Relaxed structures: Mg3Sb2P4

Biaxial strain was applied to Mg3Sb2P4 in the (001) plane. Positive strain is tensile. Indices refer to the conventional cell of the ordered crystal (P-43m). The atoms and the rest of the lattice relaxed, so that the only stress is the imposed one.

Mg3Sb2P4 (P-43m), relaxed in PBE (SIESTA):
{"group": "P-43m", "cell": {"a": 6.203}, "sites": [["Mg", "3d", 0, 0, 0.5], ["P", "4e", 0.2481, 0.2481, 0.7519], ["Sb", "1a", 0, 0, 0], ["Sb", "1b", 0.5, 0.5, 0.5]]}

Mg3Sb2P4 (P-43m), +1.2% biaxial strain in the (001) plane, relaxed in PBEsol (VASP):
{"group": "P-42m", "cell": {"a": 6.181, "c": 6.015}, "sites": [["Mg", "1c", 0, 0, 0.5], ["Mg", "2e", 0, 0.5, 0], ["P", "4n", 0.2483, 0.2483, 0.7516], ["Sb", "1a", 0, 0, 0], ["Sb", "1b", 0.5, 0.5, 0.5]]}

Mg3Sb2P4 (P-43m), +1.2% biaxial strain in the (001) plane, relaxed in r2SCAN (VASP):
{"group": "P-42m", "cell": {"a": 6.2, "c": 6.036}, "sites": [["Mg", "1c", 0, 0, 0.5], ["Mg", "2e", 0, 0.5, 0], ["P", "4n", 0.247, 0.247, 0.753], ["Sb", "1a", 0, 0, 0], ["Sb", "1b", 0.5, 0.5, 0.5]]}

Mg3Sb2P4 (P-43m), +2.4% biaxial strain in the (001) plane, relaxed in PBEsol (VASP):
{"group": "P-42m", "cell": {"a": 6.254, "c": 5.926}, "sites": [["Mg", "1c", 0, 0, 0.5], ["Mg", "2e", 0, 0.5, 0], ["P", "4n", 0.2481, 0.2481, 0.7519], ["Sb", "1a", 0, 0, 0], ["Sb", "1b", 0.5, 0.5, 0.5]]}

Mg3Sb2P4 (P-43m), +2.4% biaxial strain in the (001) plane, relaxed in r2SCAN (VASP):
{"group": "P-42m", "cell": {"a": 6.273, "c": 5.949}, "sites": [["Mg", "1c", 0, 0, 0.5], ["Mg", "2e", 0, 0.5, 0], ["P", "4n", 0.2467, 0.2467, 0.7534], ["Sb", "1a", 0, 0, 0], ["Sb", "1b", 0.5, 0.5, 0.5]]}

Mg3Sb2P4 (P-43m), +3.6% biaxial strain in the (001) plane, relaxed in PBEsol (VASP):
{"group": "P-42m", "cell": {"a": 6.327, "c": 5.842}, "sites": [["Mg", "1c", 0, 0, 0.5], ["Mg", "2e", 0, 0.5, 0], ["P", "4n", 0.2479, 0.2479, 0.7523], ["Sb", "1a", 0, 0, 0], ["Sb", "1b", 0.5, 0.5, 0.5]]}

Mg3Sb2P4 (P-43m), +3.6% biaxial strain in the (001) plane, relaxed in r2SCAN (VASP):
{"group": "P-42m", "cell": {"a": 6.347, "c": 5.867}, "sites": [["Mg", "1c", 0, 0, 0.5], ["Mg", "2e", 0, 0.5, 0], ["P", "4n", 0.2465, 0.2465, 0.7539], ["Sb", "1a", 0, 0, 0], ["Sb", "1b", 0.5, 0.5, 0.5]]}

Mg3Sb2P4 (P-43m), +3.6% biaxial strain in the (001) plane, relaxed in PBE (SIESTA):
{"group": "P-42m", "cell": {"a": 6.427, "c": 5.965}, "sites": [["Mg", "1c", 0, 0, 0.5], ["Mg", "2e", 0, 0.5, 0], ["P", "4n", 0.2474, 0.2474, 0.7539], ["Sb", "1a", 0, 0, 0], ["Sb", "1b", 0.5, 0.5, 0.5]]}

Mg3Sb2P4 (P-43m), +3.6% biaxial strain in the (001) plane, other dimensions held, relaxed in PBEsol (VASP):
{"group": "P-42m", "cell": {"a": 6.327, "c": 6.107}, "sites": [["Mg", "1c", 0, 0, 0.5], ["Mg", "2e", 0, 0.5, 0], ["P", "4n", 0.2458, 0.2458, 0.7545], ["Sb", "1a", 0, 0, 0], ["Sb", "1b", 0.5, 0.5, 0.5]]}

Mg3Sb2P4 (P-43m), +3.6% biaxial strain in the (001) plane, other dimensions held, relaxed in r2SCAN (VASP):
{"group": "P-42m", "cell": {"a": 6.347, "c": 6.126}, "sites": [["Mg", "1c", 0, 0, 0.5], ["Mg", "2e", 0, 0.5, 0], ["P", "4n", 0.2441, 0.2441, 0.7563], ["Sb", "1a", 0, 0, 0], ["Sb", "1b", 0.5, 0.5, 0.5]]}
